Relaxed structures from a DFT study of Au on Cu's site at the coherent twin boundary on (111) in Cu (Fm-3m)

They can include metastable forms and reference structures, such as a clean host or a free molecule. Learned potentials proposed many of the starting structures, and made any amorphous part.

A guest at one site (AuCu191), relaxed in r2SCAN:
192
Lattice="7.5852 -4.3793 0 0 8.7586 0 0 0 33.0426" pbc="T T T"
Cu 5.057 -2.92 2.047
Cu 7.584 -2.918 2.038
Cu 3.792 -0.732 2.038
Cu 6.317 -0.727 2.043
Cu 2.528 1.46 2.034
Cu 5.058 1.461 2.038
Cu 1.262 3.649 2.038
Cu 3.794 3.649 2.038
Cu 6.325 3.652 2.043
Cu 0 5.839 2.047
Cu 2.528 5.834 2.043
Cu 1.265 8.027 2.038
Cu 6.325 -3.645 4.109
Cu 5.051 -1.458 4.109
Cu 7.575 -1.454 4.095
Cu 1.263 0.729 4.091
Cu 3.794 0.729 4.091
Cu 6.317 0.734 4.109
Cu 2.528 2.921 4.091
Cu 5.067 2.925 4.095
Cu 1.262 5.103 4.109
Cu 3.794 5.103 4.109
Cu 0.006 7.3 4.109
Cu 2.528 7.287 4.095
Cu 2.528 -0.035 6.12
Cu 1.234 2.207 6.12
Cu 3.823 2.207 6.12
Cu 6.311 -2.183 6.172
Cu 0.004 0.002 6.174
Cu 5.053 0.002 6.174
Cu 7.574 0.005 6.172
Cu 6.331 2.196 6.172
Cu 2.528 4.375 6.174
Cu 5.068 4.385 6.172
Cu 1.265 6.557 6.172
Cu 3.792 6.557 6.172
Cu 5.057 -2.92 8.255
Cu 7.525 -2.914 8.255
Cu 3.818 -0.784 8.255
Cu 6.315 -0.726 8.255
Au 2.528 1.46 8.255
Cu 5.117 1.465 8.255
Cu 1.23 3.698 8.255
Cu 3.827 3.698 8.255
Cu 6.327 3.653 8.255
Cu 0 5.839 8.255
Cu 2.528 5.832 8.255
Cu 1.239 7.974 8.255
Cu 6.311 -2.183 10.339
Cu 0.004 0.002 10.336
Cu 5.053 0.002 10.336
Cu 7.574 0.005 10.339
Cu 6.331 2.196 10.339
Cu 2.528 4.375 10.336
Cu 5.068 4.385 10.339
Cu 1.265 6.557 10.339
Cu 3.792 6.557 10.339
Cu 2.528 -0.035 10.39
Cu 1.234 2.207 10.39
Cu 3.823 2.207 10.39
Cu 6.325 -3.645 12.401
Cu 5.051 -1.458 12.401
Cu 7.575 -1.454 12.415
Cu 1.263 0.729 12.419
Cu 3.794 0.729 12.419
Cu 6.317 0.734 12.401
Cu 2.528 2.921 12.419
Cu 5.067 2.925 12.415
Cu 1.262 5.103 12.401
Cu 3.794 5.103 12.401
Cu 0.006 7.3 12.401
Cu 2.528 7.287 12.415
Cu 5.057 -2.92 14.463
Cu 7.584 -2.918 14.472
Cu 3.792 -0.732 14.472
Cu 6.317 -0.727 14.467
Cu 2.528 1.46 14.476
Cu 5.058 1.461 14.472
Cu 1.262 3.649 14.472
Cu 3.794 3.649 14.472
Cu 6.325 3.652 14.467
Cu 0 5.839 14.463
Cu 2.528 5.834 14.467
Cu 1.265 8.027 14.472
Cu 6.32 -2.189 16.529
Cu 0.001 0 16.531
Cu 2.528 -0.001 16.533
Cu 5.056 0 16.531
Cu 7.584 0.001 16.529
Cu 1.264 2.19 16.533
Cu 3.793 2.19 16.533
Cu 6.322 2.19 16.529
Cu 2.528 4.378 16.531
Cu 5.058 4.38 16.529
Cu 1.264 6.567 16.529
Cu 3.793 6.567 16.529
Cu 6.321 -3.649 18.59
Cu 5.056 -1.46 18.59
Cu 7.584 -1.459 18.59
Cu 1.264 0.73 18.592
Cu 3.793 0.73 18.592
Cu 6.321 0.73 18.59
Cu 2.528 2.919 18.592
Cu 5.058 2.92 18.59
Cu 1.264 5.109 18.59
Cu 3.793 5.109 18.59
Cu 0.001 7.299 18.59
Cu 2.528 7.298 18.59
Cu 5.057 -2.92 20.651
Cu 1.264 -0.73 20.651
Cu 3.792 -0.73 20.651
Cu 6.321 -0.73 20.651
Cu 0 1.46 20.651
Cu 2.528 1.46 20.652
Cu 5.057 1.46 20.651
Cu 1.264 3.649 20.651
Cu 3.793 3.649 20.651
Cu 6.321 3.65 20.651
Cu 0 5.839 20.651
Cu 2.528 5.839 20.651
Cu 3.793 -2.19 22.711
Cu 6.321 -2.19 22.711
Cu 0 0 22.711
Cu 2.528 0 22.711
Cu 5.057 0 22.711
Cu 1.264 2.19 22.711
Cu 3.793 2.19 22.711
Cu 6.321 2.19 22.711
Cu 0 4.379 22.711
Cu 2.528 4.379 22.711
Cu 5.057 4.379 22.711
Cu 1.264 6.569 22.711
Cu 6.321 -3.649 24.776
Cu 2.528 -1.46 24.776
Cu 5.057 -1.46 24.776
Cu 1.264 0.73 24.776
Cu 3.793 0.73 24.776
Cu 6.321 0.73 24.776
Cu 0 2.92 24.776
Cu 2.528 2.92 24.776
Cu 5.057 2.92 24.776
Cu 1.264 5.109 24.776
Cu 3.793 5.109 24.776
Cu 0 7.299 24.776
Cu 3.793 -2.19 26.842
Cu 6.321 -2.19 26.842
Cu 0 0 26.842
Cu 2.528 0 26.842
Cu 5.057 0 26.842
Cu 1.264 2.19 26.842
Cu 3.793 2.19 26.842
Cu 6.321 2.19 26.842
Cu 0 4.379 26.842
Cu 2.528 4.379 26.842
Cu 5.057 4.379 26.842
Cu 1.264 6.569 26.842
Cu 5.057 -2.92 28.902
Cu 1.264 -0.73 28.901
Cu 3.792 -0.73 28.901
Cu 6.321 -0.73 28.902
Cu 0 1.46 28.901
Cu 2.528 1.46 28.901
Cu 5.057 1.46 28.901
Cu 1.264 3.649 28.901
Cu 3.793 3.649 28.901
Cu 6.321 3.65 28.902
Cu 0 5.839 28.902
Cu 2.528 5.839 28.902
Cu 6.321 -3.649 30.962
Cu 5.056 -1.46 30.962
Cu 7.584 -1.459 30.962
Cu 1.264 0.73 30.961
Cu 3.793 0.73 30.961
Cu 6.321 0.73 30.962
Cu 2.528 2.919 30.961
Cu 5.058 2.92 30.962
Cu 1.264 5.109 30.962
Cu 3.793 5.109 30.962
Cu 0.001 7.299 30.962
Cu 2.528 7.298 30.962
Cu 6.32 -2.189 33.024
Cu 0.001 0 33.022
Cu 2.528 -0.001 33.02
Cu 5.056 0 33.022
Cu 7.584 0.001 33.024
Cu 1.264 2.19 33.02
Cu 3.793 2.19 33.02
Cu 6.322 2.19 33.024
Cu 2.528 4.378 33.022
Cu 5.058 4.38 33.024
Cu 1.264 6.567 33.024
Cu 3.793 6.567 33.024

A guest at one site (AuCu191), relaxed in r2SCAN:
192
Lattice="7.5852 -4.3793 0 0 8.7586 0 0 0 33.0426" pbc="T T T"
Cu 5.046 -2.914 2.031
Cu 1.266 -0.731 2.027
Cu 3.789 -0.725 2.044
Cu 6.319 -0.736 2.044
Cu 0 1.462 2.027
Cu 2.539 1.466 2.031
Cu 5.063 1.461 2.044
Cu 1.266 3.644 2.044
Cu 6.319 3.648 2.027
Cu 3.797 3.654 2.044
Cu 0 5.827 2.031
Cu 2.522 5.84 2.044
Cu 6.289 -3.631 4.057
Cu 2.527 -1.459 4.11
Cu 5.046 -1.454 4.108
Cu 1.296 0.748 4.057
Cu 3.803 0.736 4.108
Cu 6.321 0.718 4.108
Cu 0 2.918 4.11
Cu 2.539 2.926 4.108
Cu 5.058 2.92 4.11
Cu 1.264 5.097 4.108
Cu 3.782 5.115 4.108
Cu 0 7.262 4.057
Cu 3.791 -2.189 6.187
Cu 6.29 -2.139 6.186
Au 0 0 6.181
Cu 2.587 0.001 6.186
Cu 5.057 0 6.187
Cu 6.292 2.138 6.186
Cu 1.295 2.24 6.186
Cu 3.794 2.19 6.187
Cu 0 4.378 6.187
Cu 2.528 4.379 6.187
Cu 4.998 4.38 6.186
Cu 1.293 6.517 6.186
Cu 5.055 -2.919 8.269
Cu 1.293 -0.746 8.316
Cu 3.801 -0.733 8.271
Cu 6.32 -0.721 8.271
Cu 0 1.493 8.316
Cu 2.53 1.461 8.269
Cu 5.049 1.454 8.271
Cu 3.784 3.646 8.271
Cu 6.292 3.633 8.316
Cu 1.266 3.659 8.271
Cu 0 5.837 8.269
Cu 2.536 5.833 8.271
Cu 3.79 -2.188 10.341
Cu 6.315 -2.186 10.348
Cu 2.534 0.004 10.348
Cu 5.057 0 10.344
Cu 1.27 2.193 10.348
Cu 3.795 2.191 10.341
Cu 6.321 2.183 10.348
Cu 0 4.376 10.341
Cu 2.528 4.379 10.344
Cu 5.051 4.383 10.348
Cu 1.264 6.562 10.348
Cu 0 0 10.352
Cu 6.32 -3.649 12.407
Cu 2.528 -1.459 12.406
Cu 5.055 -1.459 12.405
Cu 1.265 0.73 12.407
Cu 3.794 0.732 12.405
Cu 6.322 0.728 12.405
Cu 0 2.919 12.406
Cu 2.531 2.92 12.405
Cu 5.058 2.92 12.406
Cu 1.264 5.107 12.405
Cu 3.791 5.111 12.405
Cu 0 7.298 12.407
Cu 5.056 -2.919 14.466
Cu 1.264 -0.73 14.467
Cu 3.792 -0.729 14.466
Cu 6.321 -0.73 14.466
Cu 0 1.459 14.467
Cu 2.529 1.46 14.466
Cu 5.057 1.46 14.466
Cu 1.265 3.649 14.466
Cu 6.321 3.65 14.467
Cu 3.793 3.65 14.466
Cu 0 5.838 14.466
Cu 2.528 5.839 14.466
Cu 3.792 -2.19 16.526
Cu 6.321 -2.19 16.527
Cu 0 0 16.528
Cu 2.528 0 16.527
Cu 5.057 0 16.527
Cu 1.264 2.19 16.527
Cu 3.793 2.19 16.526
Cu 6.321 2.19 16.527
Cu 0 4.379 16.526
Cu 2.528 4.379 16.527
Cu 5.057 4.379 16.527
Cu 1.264 6.569 16.527
Cu 6.321 -3.649 18.588
Cu 2.528 -1.46 18.587
Cu 5.057 -1.46 18.587
Cu 1.264 0.73 18.588
Cu 3.793 0.73 18.587
Cu 6.321 0.73 18.587
Cu 0 2.92 18.587
Cu 2.529 2.92 18.587
Cu 5.057 2.92 18.587
Cu 1.264 5.109 18.587
Cu 3.793 5.109 18.587
Cu 0 7.299 18.588
Cu 5.057 -2.919 20.648
Cu 1.264 -0.73 20.648
Cu 3.793 -0.73 20.648
Cu 6.321 -0.73 20.648
Cu 0 1.46 20.648
Cu 2.529 1.46 20.648
Cu 5.057 1.46 20.648
Cu 1.264 3.649 20.648
Cu 3.793 3.65 20.648
Cu 6.321 3.649 20.648
Cu 0 5.839 20.648
Cu 2.528 5.839 20.648
Cu 3.792 -2.19 22.707
Cu 6.321 -2.19 22.707
Cu 0 0 22.707
Cu 2.529 0 22.707
Cu 5.057 0 22.707
Cu 1.264 2.19 22.707
Cu 3.793 2.19 22.707
Cu 6.321 2.19 22.707
Cu 0 4.379 22.707
Cu 2.528 4.379 22.707
Cu 5.057 4.379 22.707
Cu 1.264 6.569 22.707
Cu 6.321 -3.649 24.772
Cu 2.528 -1.46 24.773
Cu 5.057 -1.46 24.773
Cu 1.264 0.73 24.772
Cu 3.793 0.73 24.773
Cu 6.321 0.73 24.773
Cu 0 2.919 24.773
Cu 2.529 2.92 24.773
Cu 5.057 2.92 24.773
Cu 1.264 5.109 24.773
Cu 3.793 5.109 24.773
Cu 0 7.299 24.772
Cu 3.792 -2.189 26.838
Cu 6.321 -2.19 26.838
Cu 0 0 26.837
Cu 2.529 0 26.838
Cu 5.057 0 26.838
Cu 1.265 2.19 26.838
Cu 3.793 2.19 26.838
Cu 6.321 2.189 26.838
Cu 0 4.379 26.838
Cu 2.528 4.379 26.838
Cu 5.057 4.38 26.838
Cu 1.264 6.569 26.838
Cu 5.056 -2.919 28.898
Cu 1.264 -0.73 28.896
Cu 3.792 -0.729 28.898
Cu 6.321 -0.73 28.898
Cu 0 1.46 28.896
Cu 2.529 1.46 28.898
Cu 5.057 1.46 28.898
Cu 1.265 3.649 28.898
Cu 3.793 3.65 28.898
Cu 6.321 3.649 28.896
Cu 0 5.838 28.898
Cu 2.528 5.839 28.898
Cu 6.32 -3.649 30.955
Cu 2.528 -1.459 30.958
Cu 5.055 -1.459 30.96
Cu 1.265 0.73 30.955
Cu 3.794 0.731 30.96
Cu 6.321 0.728 30.96
Cu 0 2.919 30.958
Cu 2.53 2.92 30.96
Cu 5.058 2.92 30.958
Cu 1.264 5.108 30.96
Cu 3.791 5.11 30.96
Cu 0 7.298 30.955
Cu 3.788 -2.187 33.021
Cu 6.319 -2.19 33.016
Cu 0 0 33.012
Cu 2.529 0.002 33.016
Cu 5.057 0 33.025
Cu 1.266 2.19 33.016
Cu 3.797 2.192 33.021
Cu 6.322 2.188 33.016
Cu 0 4.374 33.021
Cu 2.528 4.379 33.025
Cu 5.056 4.381 33.016
Cu 1.263 6.567 33.016

A guest at one site (AuCu191), relaxed in r2SCAN:
192
Lattice="7.5852 -4.3793 0 0 8.7586 0 0 0 33.0426" pbc="T T T"
Cu 5.047 -2.914 2.044
Cu 7.554 -2.901 1.994
Cu 3.791 -0.729 2.046
Cu 6.311 -0.724 2.044
Cu 2.56 1.478 1.994
Cu 5.067 1.466 2.044
Cu 1.264 3.648 2.046
Cu 3.803 3.655 2.044
Cu 6.322 3.65 2.046
Cu 0 5.827 2.044
Cu 2.528 5.827 2.044
Cu 1.264 7.992 1.994
Cu 5.057 -1.46 4.123
Cu 7.555 -1.409 4.123
Au 1.264 0.73 4.122
Cu 3.852 0.73 4.123
Cu 6.321 0.73 4.123
Cu 5.057 2.92 4.123
Cu 7.556 2.868 4.123
Cu 2.558 2.971 4.123
Cu 1.264 5.109 4.123
Cu 3.793 5.109 4.123
Cu 6.262 5.109 4.123
Cu 2.558 7.248 4.123
Cu 3.802 -2.196 6.201
Cu 6.322 -2.19 6.199
Cu 2.56 -0.018 6.249
Cu 5.067 -0.005 6.201
Cu 1.264 2.226 6.249
Cu 3.792 2.189 6.199
Cu 6.311 2.184 6.201
Cu 0 4.391 6.201
Cu 2.529 4.391 6.201
Cu 5.047 4.374 6.201
Cu 7.554 4.361 6.249
Cu 1.264 6.57 6.199
Cu 7.584 -2.919 8.284
Cu 3.801 -0.735 8.281
Cu 6.326 -0.731 8.271
Cu 2.53 1.461 8.284
Cu 5.054 1.456 8.271
Cu 7.583 1.464 8.271
Cu 3.788 3.649 8.271
Cu 6.312 3.644 8.281
Cu 1.264 3.66 8.281
Cu 2.53 5.844 8.271
Cu 5.06 5.835 8.271
Cu 1.264 8.027 8.284
Cu 3.794 -2.191 10.341
Cu 6.319 -2.189 10.342
Cu 2.529 -0.001 10.344
Cu 5.058 0 10.341
Cu 1.264 2.191 10.344
Cu 3.794 2.191 10.342
Cu 6.32 2.188 10.341
Cu -0.001 4.381 10.341
Cu 2.529 4.381 10.341
Cu 5.055 4.379 10.341
Cu 7.584 4.379 10.344
Cu 1.264 6.567 10.342
Cu 6.32 -3.649 12.402
Cu 2.528 -1.461 12.402
Cu 5.056 -1.459 12.403
Cu 1.264 0.73 12.402
Cu 3.793 0.73 12.402
Cu 6.321 0.73 12.402
Cu -0.001 2.92 12.402
Cu 2.529 2.92 12.402
Cu 5.057 2.92 12.403
Cu 1.264 5.109 12.403
Cu 3.793 5.109 12.402
Cu 0 7.298 12.402
Cu 5.057 -2.919 14.463
Cu 1.264 -0.73 14.462
Cu 3.792 -0.73 14.462
Cu 6.321 -0.73 14.463
Cu 0 1.46 14.462
Cu 2.528 1.46 14.462
Cu 5.057 1.46 14.463
Cu 1.264 3.649 14.462
Cu 3.793 3.649 14.463
Cu 6.321 3.65 14.462
Cu 0 5.839 14.463
Cu 2.528 5.839 14.463
Cu 3.793 -2.19 16.523
Cu 6.321 -2.19 16.523
Cu 0 0 16.523
Cu 2.528 0 16.523
Cu 5.057 0 16.523
Cu 1.264 2.19 16.523
Cu 3.793 2.19 16.523
Cu 6.321 2.19 16.523
Cu 0 4.379 16.523
Cu 2.528 4.379 16.523
Cu 5.057 4.379 16.523
Cu 1.264 6.569 16.523
Cu 6.321 -3.65 18.584
Cu 2.529 -1.46 18.584
Cu 5.057 -1.46 18.584
Cu 1.264 0.73 18.584
Cu 3.793 0.73 18.584
Cu 6.321 0.73 18.583
Cu 0 2.92 18.584
Cu 2.528 2.92 18.584
Cu 5.057 2.919 18.584
Cu 1.264 5.109 18.584
Cu 3.793 5.109 18.583
Cu 0 7.299 18.584
Cu 5.057 -2.92 20.644
Cu 1.264 -0.73 20.644
Cu 3.793 -0.73 20.644
Cu 6.321 -0.73 20.644
Cu 0 1.46 20.644
Cu 2.529 1.46 20.644
Cu 5.057 1.46 20.644
Cu 1.264 3.649 20.644
Cu 3.793 3.65 20.644
Cu 6.321 3.649 20.644
Cu 0 5.839 20.644
Cu 2.528 5.839 20.644
Cu 3.792 -2.19 22.704
Cu 6.321 -2.189 22.704
Cu 0 0 22.704
Cu 2.528 0 22.704
Cu 5.057 0 22.704
Cu 1.264 2.19 22.704
Cu 3.793 2.19 22.704
Cu 6.321 2.19 22.704
Cu 0 4.379 22.704
Cu 2.528 4.379 22.704
Cu 5.057 4.379 22.704
Cu 1.264 6.569 22.704
Cu 6.321 -3.649 24.769
Cu 2.528 -1.46 24.769
Cu 5.056 -1.46 24.769
Cu 1.264 0.73 24.768
Cu 3.793 0.73 24.769
Cu 6.321 0.73 24.77
Cu 0 2.919 24.769
Cu 2.529 2.919 24.769
Cu 5.057 2.92 24.769
Cu 1.264 5.109 24.769
Cu 3.793 5.109 24.77
Cu 0 7.299 24.769
Cu 3.792 -2.19 26.835
Cu 6.32 -2.189 26.835
Cu 0 0 26.833
Cu 2.528 0 26.833
Cu 5.057 0.001 26.835
Cu 1.264 2.19 26.833
Cu 3.793 2.19 26.835
Cu 6.322 2.19 26.835
Cu 0 4.379 26.835
Cu 2.529 4.379 26.835
Cu 5.057 4.38 26.835
Cu 1.264 6.568 26.835
Cu 5.055 -2.919 28.896
Cu 1.264 -0.73 28.891
Cu 3.792 -0.729 28.894
Cu 6.32 -0.729 28.896
Cu 0 1.46 28.891
Cu 2.529 1.46 28.891
Cu 5.058 1.461 28.896
Cu 1.264 3.649 28.894
Cu 6.322 3.65 28.894
Cu 3.794 3.65 28.896
Cu 0 5.837 28.896
Cu 2.528 5.837 28.896
Cu 1.264 0.73 30.949
Cu 6.32 -3.648 30.952
Cu 5.053 -1.457 30.957
Cu 7.583 -1.46 30.952
Cu 3.793 0.732 30.952
Cu 6.321 0.73 30.961
Cu 2.53 2.919 30.952
Cu 5.061 2.922 30.957
Cu 1.264 5.104 30.957
Cu 3.793 5.109 30.961
Cu 0.001 7.297 30.952
Cu 2.527 7.297 30.952
Cu 6.311 -2.184 33.01
Cu 2.53 -0.001 33.006
Cu 5.053 0.004 33.022
Cu 7.583 -0.006 33.022
Cu 1.264 2.191 33.006
Cu 3.803 2.195 33.01
Cu 6.327 2.191 33.022
Cu 2.53 4.374 33.022
Cu 5.061 4.384 33.022
Cu 7.584 4.378 33.006
Cu 1.264 6.557 33.01
Cu 3.787 6.57 33.022

A guest at one site (AuCu191), relaxed in r2SCAN:
192
Lattice="7.5852 -4.3793 0 0 8.7586 0 0 0 33.0426" pbc="T T T"
Cu 5.057 -2.92 2.059
Cu 7.526 -2.92 2.059
Cu 3.822 -0.781 2.059
Cu 6.321 -0.73 2.059
Au 2.528 1.46 2.058
Cu 5.116 1.46 2.059
Cu 6.321 3.649 2.059
Cu 1.235 3.701 2.059
Cu 3.822 3.701 2.059
Cu 0 5.839 2.059
Cu 2.528 5.839 2.059
Cu 1.235 7.978 2.059
Cu 2.528 -1.458 4.136
Cu 5.067 -1.466 4.138
Cu 6.331 0.724 4.138
Cu 0.001 2.919 4.136
Cu 5.056 2.919 4.136
Cu 7.575 2.914 4.138
Cu 1.264 5.121 4.138
Cu 3.793 5.121 4.138
Cu 6.311 5.103 4.138
Cu 1.233 0.712 4.186
Cu 3.824 0.712 4.186
Cu 2.528 2.956 4.186
Cu 3.794 -2.184 6.201
Cu 6.325 -2.194 6.201
Cu 2.528 -0.002 6.216
Cu 5.067 -0.006 6.213
Cu 1.263 2.191 6.216
Cu 3.794 2.191 6.216
Cu 6.317 2.185 6.201
Cu 0.006 4.378 6.201
Cu 2.528 4.391 6.213
Cu 5.051 4.378 6.201
Cu 7.575 4.374 6.213
Cu 1.262 6.574 6.201
Cu 5.057 -2.92 8.268
Cu 1.263 -0.73 8.275
Cu 3.794 -0.73 8.275
Cu 6.324 -0.732 8.271
Cu -0.001 1.458 8.275
Cu 2.528 1.46 8.278
Cu 5.057 1.458 8.275
Cu 6.318 3.648 8.271
Cu 1.265 3.651 8.275
Cu 3.792 3.651 8.275
Cu 0 5.839 8.268
Cu 2.528 5.843 8.271
Cu 3.793 -2.19 10.338
Cu 6.32 -2.19 10.338
Cu 2.528 -0.001 10.34
Cu 5.058 0 10.339
Cu 1.264 2.19 10.34
Cu 3.793 2.19 10.34
Cu 6.322 2.189 10.338
Cu 0 4.38 10.338
Cu 2.528 4.38 10.339
Cu 5.057 4.38 10.338
Cu 7.584 4.379 10.339
Cu 1.264 6.568 10.338
Cu 6.321 -3.649 12.398
Cu 2.528 -1.46 12.398
Cu 5.057 -1.46 12.398
Cu 1.264 0.73 12.398
Cu 3.793 0.73 12.398
Cu 6.321 0.73 12.398
Cu -0.001 2.92 12.398
Cu 2.528 2.92 12.398
Cu 5.057 2.92 12.398
Cu 1.264 5.109 12.398
Cu 3.793 5.109 12.398
Cu 0 7.299 12.398
Cu 5.057 -2.92 14.459
Cu 1.264 -0.73 14.459
Cu 3.792 -0.73 14.459
Cu 6.321 -0.73 14.459
Cu 0 1.46 14.459
Cu 2.528 1.46 14.458
Cu 5.057 1.46 14.459
Cu 1.264 3.649 14.459
Cu 3.793 3.649 14.459
Cu 6.321 3.649 14.459
Cu 0 5.839 14.459
Cu 2.528 5.839 14.459
Cu 3.793 -2.19 16.519
Cu 6.321 -2.19 16.519
Cu 0 0 16.519
Cu 2.528 0 16.519
Cu 5.057 0 16.519
Cu 1.264 2.19 16.519
Cu 3.792 2.19 16.519
Cu 6.321 2.19 16.519
Cu 0 4.379 16.519
Cu 2.528 4.379 16.519
Cu 5.057 4.379 16.519
Cu 1.264 6.569 16.519
Cu 6.321 -3.649 18.58
Cu 2.528 -1.46 18.58
Cu 5.057 -1.46 18.58
Cu 1.264 0.73 18.58
Cu 3.793 0.73 18.58
Cu 6.321 0.73 18.58
Cu 0 2.919 18.58
Cu 2.528 2.92 18.58
Cu 5.057 2.919 18.58
Cu 1.264 5.109 18.58
Cu 3.793 5.109 18.58
Cu 0 7.299 18.58
Cu 5.057 -2.92 20.641
Cu 1.264 -0.73 20.64
Cu 3.793 -0.73 20.64
Cu 6.321 -0.73 20.64
Cu 0 1.46 20.64
Cu 2.528 1.46 20.64
Cu 5.057 1.46 20.64
Cu 1.264 3.65 20.64
Cu 3.793 3.65 20.64
Cu 6.321 3.649 20.64
Cu 0 5.839 20.641
Cu 2.528 5.839 20.64
Cu 3.793 -2.19 22.701
Cu 6.321 -2.19 22.701
Cu 0 0 22.7
Cu 2.528 0 22.7
Cu 5.057 0 22.7
Cu 1.264 2.19 22.7
Cu 3.793 2.19 22.7
Cu 6.321 2.19 22.701
Cu 0 4.379 22.701
Cu 2.528 4.38 22.7
Cu 5.057 4.379 22.701
Cu 1.264 6.569 22.701
Cu 6.321 -3.649 24.766
Cu 2.528 -1.461 24.766
Cu 5.056 -1.46 24.766
Cu 1.264 0.73 24.764
Cu 3.793 0.73 24.764
Cu 6.321 0.73 24.766
Cu -0.001 2.92 24.766
Cu 2.528 2.92 24.764
Cu 5.057 2.92 24.766
Cu 1.264 5.109 24.766
Cu 3.793 5.109 24.766
Cu 0 7.299 24.766
Cu 6.32 -2.189 26.832
Cu 0.001 0 26.83
Cu 2.528 -0.001 26.828
Cu 5.056 0 26.83
Cu 7.584 0.001 26.832
Cu 1.264 2.19 26.828
Cu 3.793 2.19 26.828
Cu 6.322 2.19 26.832
Cu 2.528 4.378 26.83
Cu 5.058 4.38 26.832
Cu 1.264 6.567 26.832
Cu 3.793 6.567 26.832
Cu 5.057 -2.92 28.897
Cu 7.584 -2.918 28.888
Cu 3.792 -0.731 28.888
Cu 6.317 -0.728 28.893
Cu 2.528 1.46 28.885
Cu 5.058 1.461 28.888
Cu 1.262 3.649 28.888
Cu 3.794 3.649 28.888
Cu 6.325 3.652 28.893
Cu 0 5.839 28.897
Cu 2.528 5.834 28.893
Cu 1.265 8.027 28.888
Cu 7.575 -1.454 30.946
Cu 1.263 0.729 30.942
Cu 3.794 0.729 30.942
Cu 2.528 2.921 30.942
Cu 5.067 2.925 30.946
Cu 2.528 7.287 30.946
Cu 6.325 -3.645 30.958
Cu 5.051 -1.459 30.958
Cu 6.317 0.734 30.958
Cu 1.262 5.104 30.958
Cu 3.794 5.104 30.958
Cu 0.006 7.3 30.958
Cu 6.311 -2.184 33.022
Cu 0.001 0.001 33.024
Cu 2.528 -0.036 32.973
Cu 5.056 0.001 33.024
Cu 7.575 0.006 33.022
Cu 1.233 2.208 32.973
Cu 3.824 2.208 32.973
Cu 6.331 2.195 33.022
Cu 2.528 4.378 33.024
Cu 5.067 4.385 33.022
Cu 1.264 6.557 33.022
Cu 3.793 6.557 33.022
